Relaxed structures: Mg2Rh5NiB2

One point defect at a time was put into Mg2Rh5NiB2: Ni vacancy; Mg-on-Ni antisite. The perfect cell has 40 atoms. Its lattice was held, and the atoms relaxed.

Mg2Rh5NiB2 (P4/mbm), spin-polarized, relaxed in r2SCAN+rVV10:
{"group": "P4/mbm", "cell": {"a": 9.255, "c": 2.883}, "sites": [["B", "4g", 0.1272, 0.3728, 0], ["Mg", "4g", 0.1762, 0.6762, 0], ["Ni", "2a", 0, 0, 0], ["Rh", "2c", 0, 0.5, 0.5], ["Rh", "8j", 0.0708, 0.2138, 0.5]]}

A neutral Ni vacancy in Mg2Rh5NiB2 (P4/mbm), 40-atom cell, spin-polarized, relaxed in r2SCAN:
{"group": "P4/m", "cell": {"a": 9.283, "c": 5.777}, "sites": [["B", "4j", 0.1258, 0.3709, 0], ["B", "4k", 0.1209, 0.362, 0.5], ["Mg", "4j", 0.178, 0.6741, 0], ["Mg", "4k", 0.1743, 0.6773, 0.5], ["Ni", "1b", 0, 0, 0.5], ["Ni", "1c", 0.5, 0.5, 0], ["Ni", "1d", 0.5, 0.5, 0.5], ["Rh", "4i", 0, 0.5, 0.2497], ["Rh", "8l", 0.0684, 0.2094, 0.2463], ["Rh", "8l", 0.2847, 0.427, 0.252]]}

A neutral Ni vacancy in Mg2Rh5NiB2 (P4/mbm), 40-atom cell, spin-polarized, relaxed in PBEsol:
{"group": "P4/m", "cell": {"a": 9.254, "c": 5.74}, "sites": [["B", "4j", 0.1259, 0.371, 0], ["B", "4k", 0.1204, 0.3624, 0.5], ["Mg", "4j", 0.178, 0.6743, 0], ["Mg", "4k", 0.1742, 0.6779, 0.5], ["Ni", "1b", 0, 0, 0.5], ["Ni", "1c", 0.5, 0.5, 0], ["Ni", "1d", 0.5, 0.5, 0.5], ["Rh", "4i", 0, 0.5, 0.2497], ["Rh", "8l", 0.0679, 0.2089, 0.2465], ["Rh", "8l", 0.2845, 0.4274, 0.2528]]}

A neutral Ni vacancy in Mg2Rh5NiB2 (P4/mbm), 40-atom cell, spin-polarized, relaxed in r2SCAN+rVV10:
{"group": "P4/m", "cell": {"a": 9.255, "c": 5.765}, "sites": [["B", "4j", 0.1259, 0.371, 0], ["B", "4k", 0.1208, 0.3616, 0.5], ["Mg", "4j", 0.178, 0.6738, 0], ["Mg", "4k", 0.1742, 0.6774, 0.5], ["Ni", "1b", 0, 0, 0.5], ["Ni", "1c", 0.5, 0.5, 0], ["Ni", "1d", 0.5, 0.5, 0.5], ["Rh", "4i", 0, 0.5, 0.2498], ["Rh", "8l", 0.0682, 0.2088, 0.2458], ["Rh", "8l", 0.2851, 0.427, 0.2521]]}

A neutral Mg-on-Ni antisite in Mg2Rh5NiB2 (P4/mbm), 40-atom cell, spin-polarized, relaxed in r2SCAN:
{"group": "P4/m", "cell": {"a": 9.283, "c": 5.777}, "sites": [["B", "4j", 0.1267, 0.3707, 0], ["B", "4k", 0.1287, 0.377, 0.5], ["Mg", "1a", 0, 0, 0], ["Mg", "4j", 0.1745, 0.6789, 0], ["Mg", "4k", 0.1786, 0.6732, 0.5], ["Ni", "1b", 0, 0, 0.5], ["Ni", "1c", 0.5, 0.5, 0], ["Ni", "1d", 0.5, 0.5, 0.5], ["Rh", "4i", 0, 0.5, 0.248], ["Rh", "8l", 0.0728, 0.2171, 0.2581], ["Rh", "8l", 0.2863, 0.431, 0.2482]]}

A neutral Mg-on-Ni antisite in Mg2Rh5NiB2 (P4/mbm), 40-atom cell, spin-polarized, relaxed in PBEsol:
{"group": "P4/m", "cell": {"a": 9.254, "c": 5.74}, "sites": [["B", "4j", 0.1261, 0.3703, 0], ["B", "4k", 0.1291, 0.378, 0.5], ["Mg", "1a", 0, 0, 0], ["Mg", "4j", 0.1746, 0.6792, 0], ["Mg", "4k", 0.1789, 0.6733, 0.5], ["Ni", "1b", 0, 0, 0.5], ["Ni", "1c", 0.5, 0.5, 0], ["Ni", "1d", 0.5, 0.5, 0.5], ["Rh", "4i", 0, 0.5, 0.248], ["Rh", "8l", 0.0723, 0.217, 0.2594], ["Rh", "8l", 0.2862, 0.4315, 0.2477]]}

A neutral Mg-on-Ni antisite in Mg2Rh5NiB2 (P4/mbm), 40-atom cell, spin-polarized, relaxed in r2SCAN+rVV10:
{"group": "P4/m", "cell": {"a": 9.255, "c": 5.765}, "sites": [["B", "4j", 0.1267, 0.3707, 0], ["B", "4k", 0.1288, 0.3769, 0.5], ["Mg", "1a", 0, 0, 0], ["Mg", "4j", 0.1745, 0.6788, 0], ["Mg", "4k", 0.1785, 0.6732, 0.5], ["Ni", "1b", 0, 0, 0.5], ["Ni", "1c", 0.5, 0.5, 0], ["Ni", "1d", 0.5, 0.5, 0.5], ["Rh", "4i", 0, 0.5, 0.248], ["Rh", "8l", 0.0727, 0.2166, 0.2581], ["Rh", "8l", 0.2867, 0.431, 0.2483]]}
